Relaxed structures: amorphous Ge35Te39Se26

A learned potential made each cell by melting and quenching, and DFT then relaxed it at 0 K.

A cell of the glass, with its volume free (35 Ge, 26 Se and 39 Te atoms), relaxed in r2SCAN+rVV10:
100
Lattice="14.6745 0 0 0 14.6745 0 0 0 14.6745" pbc="T T T"
Te 1.349 1.621 0.13
Te 9.465 2.283 0.15
Ge 13.232 3.982 0.404
Se 3.719 6.455 0.394
Te 10.2 9.322 0.726
Ge 5.714 7.691 0.776
Se 11.18 5.2 1.018
Te 5.54 13.293 0.994
Te 4.955 2.487 1.133
Te 7.604 5.966 1.197
Se 11.363 13.626 1.351
Se 1.465 12.306 1.669
Ge 11.567 7.414 1.903
Te 7.473 1.733 1.992
Ge 14.393 2.481 2.185
Te 1.639 4.343 2.381
Te 14.077 7.441 2.567
Ge 3.39 13.416 2.582
Te 5.269 9.093 2.907
Se 5.96 5.091 3.119
Se 2.755 0.756 3.733
Se 11.979 10.854 3.78
Te 8.621 11.408 3.875
Ge 12.785 5.267 4.158
Te 10.466 7.065 4.262
Se 13.68 14.124 4.262
Ge 5.405 6.971 4.415
Te 1.186 10.567 4.475
Ge 9.817 14.629 4.467
Te 10.956 2.492 4.624
Te 4.198 12.004 4.674
Ge 2.301 3.991 4.85
Te 2.697 6.761 4.838
Ge 13.682 11.881 5.078
Ge 12.175 8.879 5.186
Ge 6.696 12.603 5.171
Ge 1 0.264 5.344
Te 8.631 3.779 5.255
Te 7.276 0.524 5.467
Ge 14.536 7.849 5.466
Te 4.702 3.303 5.702
Te 0.31 2.75 6.092
Se 13.51 5.806 6.429
Ge 9.465 11.674 6.36
Te 6.552 7.308 6.738
Ge 2.398 10.962 6.859
Te 10.651 13.94 6.904
Se 4.849 9.226 7.09
Ge 3.013 7.708 7.329
Se 7.199 11.61 7.285
Te 11.026 9.742 7.462
Te 1.188 13.383 7.567
Te 13.323 11.561 7.691
Ge 9.363 3.85 7.773
Se 1.049 8.909 7.881
Se 9.563 6.216 7.961
Te 3.912 2.377 8.188
Ge 7.186 0.541 8.276
Te 4.677 14.422 8.396
Te 11.48 2.666 8.607
Te 3.567 5.747 8.959
Te 7.533 2.965 9.532
Te 0.994 6.179 9.918
Te 8.783 13.751 9.871
Se 7.484 9.465 10.083
Ge 10.269 6.484 10.208
Se 12.595 6.839 10.212
Te 0.107 2.17 10.364
Se 3.674 9.423 10.632
Ge 9.891 2.073 10.765
Se 0.016 9.591 11.125
Ge 9.401 8.572 11.208
Se 11.048 10.185 11.387
Ge 5.768 8.743 11.545
Ge 0.967 4.18 11.698
Se 5.298 12.383 11.695
Te 9.238 4.696 11.767
Se 6.055 6.433 11.903
Ge 2.175 8.005 11.893
Ge 7.15 13.817 11.982
Te 3.485 3.659 12.095
Te 11.734 13.819 12.183
Ge 12.661 8.38 12.253
Se 1.408 12.853 12.49
Se 6.449 1.312 12.559
Ge 13.887 1.079 12.697
Ge 3.819 6.17 12.701
Ge 0.599 10.683 13.135
Se 12.194 2.78 13.282
Te 9.358 7.334 13.606
Te 0.069 5.668 13.663
Ge 4.175 11.65 13.839
Ge 4.483 0.601 13.918
Te 6.309 9.774 13.92
Se 8.307 12.89 13.905
Se 2.066 9.117 14.122
Ge 10.07 14.483 14.187
Ge 12.985 13.032 14.407
Se 13.404 10.706 14.594
Ge 0.685 13.792 14.594

A cell of the glass, with its volume free (35 Ge, 26 Se and 39 Te atoms), relaxed in r2SCAN+rVV10:
100
Lattice="14.6699 0 0 0 14.6699 0 0 0 14.6699" pbc="T T T"
Ge 12.135 13.426 0.151
Te 0.459 3.714 0.31
Ge 4.34 14.512 0.487
Ge 4.39 12.05 0.573
Se 9.582 5.377 0.74
Ge 10.954 7.355 0.679
Te 9.733 12.857 1.014
Ge 0.139 6.36 1.151
Se 14.189 12.882 1.296
Se 6.481 4.191 1.949
Te 11.597 2.573 2.102
Ge 8.337 5.475 2.772
Te 0.991 9.523 2.835
Te 4.344 0.772 2.924
Te 2.672 3.478 3.04
Te 4.366 11.084 3.013
Te 11.714 7.523 3.17
Te 4.47 7.457 3.332
Te 7.092 11.533 3.377
Te 8.083 0.756 3.545
Ge 4.866 4.867 3.538
Se 7.764 7.671 3.517
Te 11.539 10.245 3.551
Se 11.785 13.5 3.714
Te 0.675 5.439 3.82
Ge 2.254 13.742 3.777
Ge 10.648 0.949 3.88
Te 0.47 1.184 4.348
Ge 2.067 7.611 4.258
Se 9.572 4.439 4.514
Ge 13.905 10.175 4.671
Ge 7.951 2.785 5.19
Ge 13.481 14.025 5.316
Te 5.636 3.865 5.824
Se 0.098 12.104 5.855
Te 4.051 13.919 5.941
Ge 7.414 7.738 5.972
Ge 6.898 11.461 6.021
Ge 11.131 1.693 6.228
Ge 2.359 1.589 6.357
Te 12.639 3.814 6.45
Te 13.725 8.324 6.495
Te 4.396 10.782 6.523
Te 1.838 8.125 6.83
Te 8.739 9.812 6.789
Se 7.736 13.537 6.892
Te 5.103 8.108 7.176
Se 12.291 14.582 7.288
Te 8.928 2.086 7.508
Te 1.477 4.143 7.631
Te 8.066 5.836 7.617
Te 10.619 6.723 7.855
Se 1.207 0.18 8.099
Se 4.81 1.96 8.657
Ge 4.178 14.28 8.695
Ge 12.911 3.477 9.033
Ge 6.571 13.591 8.981
Ge 0.372 2.172 9.126
Ge 3.179 3.5 9.532
Se 11.217 10.404 9.6
Se 10.662 13.538 9.825
Te 0.216 11.442 9.898
Se 6.836 11.394 9.864
Te 13.642 5.805 10.02
Ge 10.308 8.285 9.953
Se 10.968 2.752 10.169
Te 4.069 5.782 10.288
Se 7.596 0.418 10.513
Se 8.017 8.337 10.597
Te 3.753 9.269 10.628
Se 1.759 2.391 11.081
Ge 11.372 0.62 11.162
Te 3.519 13.613 11.169
Ge 4.994 11.466 11.389
Ge 10.093 11.7 11.382
Ge 11.642 6.834 11.485
Te 1.146 9.336 11.478
Se 13.732 0.519 11.615
Ge 5.647 1.596 11.58
Se 7.16 3.606 11.591
Ge 14.276 12.868 11.97
Se 9.857 5.394 12.131
Ge 5.407 4.899 12.403
Ge 8.449 7.305 12.685
Ge 1.906 5.037 12.94
Se 12.326 11.868 12.962
Se 10.003 1.117 13.098
Ge 8.304 13.483 13.308
Te 12.829 3.538 13.456
Se 3.88 3.644 13.682
Te 13.049 7.303 13.711
Te 6.326 11.208 13.7
Te 6.124 6.984 13.761
Se 2.482 11.177 14.125
Ge 1.018 13.049 14.07
Se 2.182 0.467 14.247
Te 6.557 0.831 14.219
Te 9.497 9.192 14.232
Ge 11.985 1.285 14.563
Te 2.311 7.249 14.55

A cell of the glass, with its volume free (35 Ge, 26 Se and 39 Te atoms), relaxed in r2SCAN+rVV10:
100
Lattice="14.7973 0 0 0 14.7973 0 0 0 14.7973" pbc="T T T"
Ge 13.142 3.264 0.128
Ge 9.281 9.837 0.236
Se 11.576 1.438 0.34
Se 8.106 7.436 0.373
Ge 1.978 7.739 0.442
Ge 7.907 3.718 0.501
Ge 4.304 3.567 0.923
Te 14.362 8.537 1.066
Ge 0.501 2.697 1.296
Se 5.881 13.402 1.263
Ge 10.142 3.02 1.439
Te 11.817 5.023 1.519
Ge 2.852 0.077 1.593
Se 11.144 8.872 1.616
Se 2.373 11.22 1.755
Te 4.14 7.676 1.961
Te 9.972 12.61 2.176
Ge 4.496 11.938 2.543
Se 0.437 0.598 2.565
Te 6.788 4.887 2.587
Te 1.202 4.611 2.922
Ge 7.472 12.608 2.936
Te 4.466 1.789 3.08
Se 6.314 10.518 3.344
Ge 11.029 10.492 3.331
Se 9.573 1.995 3.519
Ge 14.39 8.873 3.674
Ge 8.52 7.34 4.011
Te 13.378 11.219 4.171
Se 3.42 13.094 4.324
Ge 2.612 3.031 4.402
Ge 8.32 3.819 4.412
Te 12.775 6.906 4.417
Te 1.93 8.804 4.743
Ge 0.782 1.457 4.866
Te 7.484 14.048 5.049
Se 9.776 5.509 5.188
Se 13.587 2.597 5.442
Te 9.786 9.589 5.532
Te 6.254 7.163 5.556
Se 6.811 3.003 6.046
Se 3.307 4.573 6.017
Ge 5.199 13.183 5.959
Te 11.388 14.012 5.961
Se 0.68 14.342 6.257
Ge 0.772 6.956 6.352
Ge 11.85 8.144 6.513
Te 5.574 10.637 6.581
Ge 13.4 0.631 6.793
Te 4.642 0.474 7.376
Se 13.941 8.833 7.608
Te 11.954 12.14 7.894
Te 2.444 3.031 7.962
Ge 7.708 4.106 7.962
Te 7.117 6.682 8.088
Se 2.445 7.259 8.187
Te 9.109 0.598 8.364
Te 10.126 3.189 8.364
Te 10.722 7.062 8.622
Se 14.061 5.011 8.823
Te 8.606 12.056 9.009
Se 13.263 1.104 9.068
Ge 1.633 5.253 9.086
Te 4.514 10.558 9.141
Ge 13.233 7.196 9.338
Ge 3.5 13.977 9.422
Ge 12.92 13.64 9.945
Te 0.524 12.332 9.952
Te 6.312 3.349 10.074
Ge 6.378 11.878 10.351
Ge 7.648 1.122 10.482
Te 2.394 1.313 10.735
Te 5.654 14.264 11.205
Se 2.431 5.107 11.296
Ge 9.949 12.407 11.307
Te 9.006 5.147 11.405
Se 8.118 8.716 11.449
Te 11.758 10.561 11.407
Te 14.409 8.063 11.507
Se 11.018 14.518 11.578
Ge 1.272 13.986 11.777
Te 13.54 3.629 12.339
Ge 7.083 10.632 12.312
Ge 0.415 5.672 12.376
Te 11.191 6.558 12.458
Te 9.017 1.193 12.653
Ge 10.131 8.955 12.757
Te 2.437 9 13.023
Se 3.12 12.986 13.066
Se 5.412 6.101 13.158
Se 8.565 12.266 13.245
Ge 7.718 5.54 13.611
Te 14.296 14.389 13.632
Se 5.634 10.21 14.159
Ge 1.926 11.296 14.207
Te 14.149 11.714 14.339
Te 2.388 2.026 14.412
Te 6.173 2.034 14.389
Se 1.379 5.511 14.554
Ge 5.787 7.891 14.685

A cell of the glass, with its volume free (35 Ge, 26 Se and 39 Te atoms), relaxed in r2SCAN+rVV10:
100
Lattice="14.6589 0 0 0 14.6589 0 0 0 14.6589" pbc="T T T"
Te 14.139 8.405 0.044
Te 3.114 12.388 0.373
Ge 13.828 2.337 0.536
Te 6.186 8.914 0.627
Se 0.069 4.54 0.755
Ge 0.305 10.946 0.885
Te 11.284 2.577 1.011
Se 6.788 14.482 0.951
Se 9.442 6.247 1.171
Te 11.092 14.489 1.388
Te 3.906 2.824 1.467
Ge 5.869 4.582 1.536
Se 0.387 0.695 1.788
Te 12.747 11.627 2.227
Te 4.966 6.962 2.327
Ge 7.009 10.003 2.878
Se 8.959 11.393 2.953
Se 7.586 3.934 3.088
Ge 0.416 4.597 3.115
Ge 9.96 7.05 3.351
Se 11.504 8.793 3.469
Te 5.027 11.56 3.508
Ge 2.583 3.447 3.626
Te 0.717 7.104 3.692
Ge 14.629 1.29 4.061
Te 8.461 0.528 4.175
Se 1.706 12.27 4.189
Te 5.671 0.825 4.349
Se 13.424 3.325 4.278
Ge 14.028 12.326 4.313
Te 7.496 7.884 4.537
Se 2.153 1.541 5.021
Ge 6.199 3.408 4.965
Te 4.126 5.033 4.994
Te 10.41 5.116 4.973
Ge 8.509 12.66 4.952
Ge 13.049 7.787 5.129
Se 13.166 14.421 5.168
Ge 1.744 10.157 5.57
Ge 6.153 12.18 5.777
Te 13.675 10.357 6.095
Se 8.891 9.314 6.15
Se 10.391 12.505 6.381
Ge 11.064 6.995 6.792
Te 4.985 14.23 6.919
Se 7.258 3.649 6.998
Te 10.909 2.198 7.068
Se 0.47 4.792 7.072
Ge 0.548 7.282 7.159
Te 5.343 10.148 7.223
Ge 8.281 1.359 7.501
Ge 1.829 11.49 7.767
Te 0.696 13.849 7.906
Te 3.164 7.128 8.213
Ge 7.567 8.811 8.218
Ge 9.015 13.181 8.323
Se 3.696 2.881 8.397
Te 12.135 5.181 8.481
Ge 2.236 4.672 8.646
Te 4.086 12.054 9.079
Te 9.249 5.602 9.189
Ge 11.714 1.543 9.415
Se 14.11 1.914 9.447
Te 13.546 7.448 9.494
Te 11.117 9.394 9.48
Te 0.29 10.36 9.66
Te 8.531 10.827 9.757
Se 8.3 2.112 9.898
Te 6.147 5.771 10.139
Te 11.065 13.737 10.113
Ge 5.353 3.138 10.299
Te 1.962 14.018 10.381
Ge 10.018 7.434 10.877
Ge 8.451 14.626 11.016
Ge 1.884 5.073 11.066
Te 2.631 7.597 11.059
Se 11.237 2.941 11.308
Ge 13.597 2.842 11.564
Ge 1.199 11.746 11.622
Te 5.713 14.066 11.722
Se 14.379 5.021 12.022
Te 5.277 10.101 12.028
Te 3.525 3.656 12.43
Se 8.325 8.106 12.435
Se 11.562 6.577 12.524
Ge 5.126 5.991 12.631
Ge 12.808 9.515 12.581
Ge 2.968 10.647 13.046
Se 8.934 1.248 13.097
Se 14.436 1.286 13.141
Te 13.852 12.137 13.294
Te 3.344 14.553 13.349
Se 8.747 12.03 13.407
Ge 6.394 1.397 13.666
Ge 6.26 12.188 13.751
Te 7.084 4.547 13.933
Ge 10.088 7.709 14.03
Te 2.264 8.258 14.079
Se 11.233 9.682 14.592
Ge 8.904 14.042 14.63

A cell of the glass, with its volume free (35 Ge, 26 Se and 39 Te atoms), relaxed in r2SCAN+rVV10:
100
Lattice="14.6628 0 0 0 14.6628 0 0 0 14.6628" pbc="T T T"
Ge 13.526 12.661 0.002
Se 11.704 14.117 0.12
Ge 8.666 12.155 0.203
Se 6.876 3.712 0.29
Ge 0.406 5.071 0.301
Te 13.351 7.514 0.286
Ge 7.527 5.936 0.441
Te 3.599 6.273 0.43
Ge 9.332 8.935 0.45
Se 10.339 2.847 0.462
Te 6.974 10.142 0.476
Se 13.93 2.864 0.909
Te 3.127 1.893 1.205
Ge 14.506 9.477 1.844
Te 2.3 10.331 1.8
Te 5.078 12.831 1.902
Se 13.077 11.375 1.964
Ge 11.912 3.077 2.199
Ge 9.329 0.765 2.584
Se 1.451 5.499 2.55
Se 7.161 6.842 2.588
Ge 4.921 6.05 2.7
Ge 12.268 7.337 2.705
Te 9.362 12.643 2.799
Te 10.171 8.878 2.919
Ge 3.373 14.544 2.882
Se 6.479 2.476 3.021
Ge 2.37 3.378 3.204
Se 1.124 13.731 3.236
Te 11.823 5.068 3.863
Se 14.029 8.414 3.927
Ge 6.903 12.901 3.878
Te 11.618 1.196 3.954
Ge 4.707 3.876 3.955
Te 3.834 7.915 4.227
Se 0.583 2.765 4.625
Te 5.804 10.602 4.593
Te 7.393 0.808 4.792
Ge 1.288 0.532 5.082
Te 3.888 0.583 5.36
Te 11.776 11.886 5.503
Se 1.292 11.259 5.855
Te 5.369 4.321 6.402
Ge 4.157 6.615 6.438
Se 9.606 3.882 6.578
Ge 14.009 12.227 6.845
Se 9.252 9.574 6.866
Ge 6.848 9.851 6.904
Te 14.282 0.146 6.966
Te 1.703 5.894 7.122
Se 12.888 7.71 7.075
Te 9.334 6.343 7.257
Se 8.208 13.323 7.26
Ge 10.047 11.774 7.432
Se 11.001 0.875 7.68
Se 4.427 12.615 7.757
Ge 1.38 10.217 8.027
Ge 0.379 7.94 8.132
Te 5.246 8.178 8.203
Ge 6.62 11.848 8.313
Se 13.869 3.589 8.383
Te 2.338 1.741 8.48
Ge 10.176 2.884 8.657
Ge 11.531 6.642 8.745
Se 14.072 11.191 8.98
Te 6.306 1.186 9.102
Ge 7.413 5.962 9.385
Ge 3.263 11.314 9.396
Ge 11.992 4.34 9.612
Se 10.926 12.075 9.625
Ge 11.193 14.483 9.79
Ge 2.084 5.096 9.922
Ge 0.2 2.129 10.016
Se 4.581 4.847 9.954
Ge 4.265 2.478 10.06
Ge 8.418 2.209 10.235
Te 8.153 8.27 10.588
Te 14.564 8.051 10.72
Te 10.927 8.144 10.797
Te 2.389 13.293 10.827
Te 13.544 0.027 10.916
Te 6.812 12.143 10.885
Te 4.943 10.112 11.086
Te 2.53 7.383 11.272
Se 9.605 0.516 11.461
Te 8.372 4.448 11.567
Te 12.463 4.495 12.101
Te 0.925 3.375 12.25
Te 3.438 1.862 12.471
Ge 5.749 4.314 12.717
Se 13.872 11.148 12.819
Ge 1.441 12.05 12.896
Te 5.227 14.122 13.3
Te 5.769 7.038 13.386
Te 10.5 10.682 13.59
Ge 12.246 1.837 13.699
Te 3.118 10.236 13.844
Se 9.624 6.694 14.28
Te 7.709 14.561 14.278
Se 0.99 13.772 14.479

A cell of the glass, with its volume free (35 Ge, 26 Se and 39 Te atoms), relaxed in r2SCAN+rVV10:
100
Lattice="14.7815 0 0 0 14.7815 0 0 0 14.7815" pbc="T T T"
Se 0.175 8.962 0.229
Te 3.63 1.414 1.013
Se 5.056 4.988 1.094
Ge 7.241 9.757 1.198
Te 0.801 5.234 1.356
Te 9.559 10.941 1.368
Te 10.297 0.192 1.628
Ge 8.563 2.167 1.73
Te 6.202 13.804 1.708
Se 9.531 4.268 2.095
Te 11.794 7.695 2.295
Ge 8.685 13.123 2.463
Te 3.135 11.101 2.565
Te 0.561 2.185 3.016
Ge 14.1 6.65 3.062
Ge 4.249 8.541 3.229
Se 6.596 9.441 3.438
Te 6.611 1.43 3.523
Te 14.235 12.738 3.518
Se 0.507 8.636 3.838
Ge 5.321 12.207 3.904
Se 13.024 1.706 3.992
Te 2.778 5.36 4.157
Ge 1.835 12.39 4.438
Se 6.544 5.131 4.499
Te 3.555 14.357 4.62
Te 11.106 9.808 4.877
Se 8.62 12.902 4.853
Se 13.777 5.241 4.951
Se 10.231 5.783 5.224
Ge 0.909 3.649 5.296
Ge 13.638 14.572 5.27
Ge 8.209 0.402 5.433
Se 9.945 1.989 5.366
Ge 1.939 7.566 5.426
Se 3.932 8.757 5.725
Ge 4.662 4.873 5.922
Ge 8.05 5.92 6.146
Ge 13.089 8.259 6.262
Se 0.689 0.545 6.621
Se 4.231 2.611 6.579
Se 1.901 11.412 6.604
Te 7.377 8.318 6.898
Ge 9.845 9.071 6.973
Ge 4.908 13.917 6.96
Te 11.947 13.779 7.053
Se 5.378 11.544 7.28
Ge 11.033 1.397 7.429
Se 13.199 10.456 7.39
Ge 10.653 5.137 7.486
Te 0.765 7.024 7.713
Ge 1.45 13.421 7.838
Te 7.289 0.327 7.929
Te 12.578 3.444 7.902
Se 8.402 4.615 8.125
Se 4.712 5.881 8.073
Te 11.433 7.44 8.5
Te 9.602 11.059 8.649
Ge 3.929 3.669 8.689
Se 3.364 14.367 8.824
Ge 6.967 11.999 9.057
Ge 9.535 0.949 9.339
Te 1.961 8.945 9.309
Ge 14.45 10.23 9.379
Te 1.486 3.555 9.501
Te 14.618 12.875 9.893
Te 5.5 2.467 10.348
Ge 8.865 9.12 10.49
Te 6.144 9.767 10.622
Te 10.831 14.073 10.848
Te 9.227 3.043 10.862
Te 13.103 0.945 11.264
Se 12.578 5.119 11.261
Te 13.079 9.078 11.301
Te 6.243 13.793 11.414
Ge 11.646 3.029 11.794
Te 5.821 5.988 11.94
Ge 2.002 4.131 11.991
Ge 1.822 13.18 12.013
Se 1.347 6.465 12.216
Se 2.132 10.76 12.206
Ge 4.455 3.827 12.289
Ge 6.984 11.47 12.442
Te 9.461 10.852 12.528
Ge 14.725 10.173 13.003
Te 4.038 14.452 13.058
Te 0.498 2.509 13.244
Ge 13.538 4.885 13.588
Te 13.248 12.187 13.673
Te 7.527 1.964 14.145
Se 11.662 3.102 14.208
Te 0.584 13.785 14.302
Ge 9.722 4.792 14.396
Ge 5.479 6.778 14.359
Te 11.458 6.983 14.424
Ge 5.157 3.027 14.517
Ge 1.634 7.147 14.493
Se 7.623 7.817 14.66
Se 3.729 8.354 14.671
Te 5.578 11.389 14.708
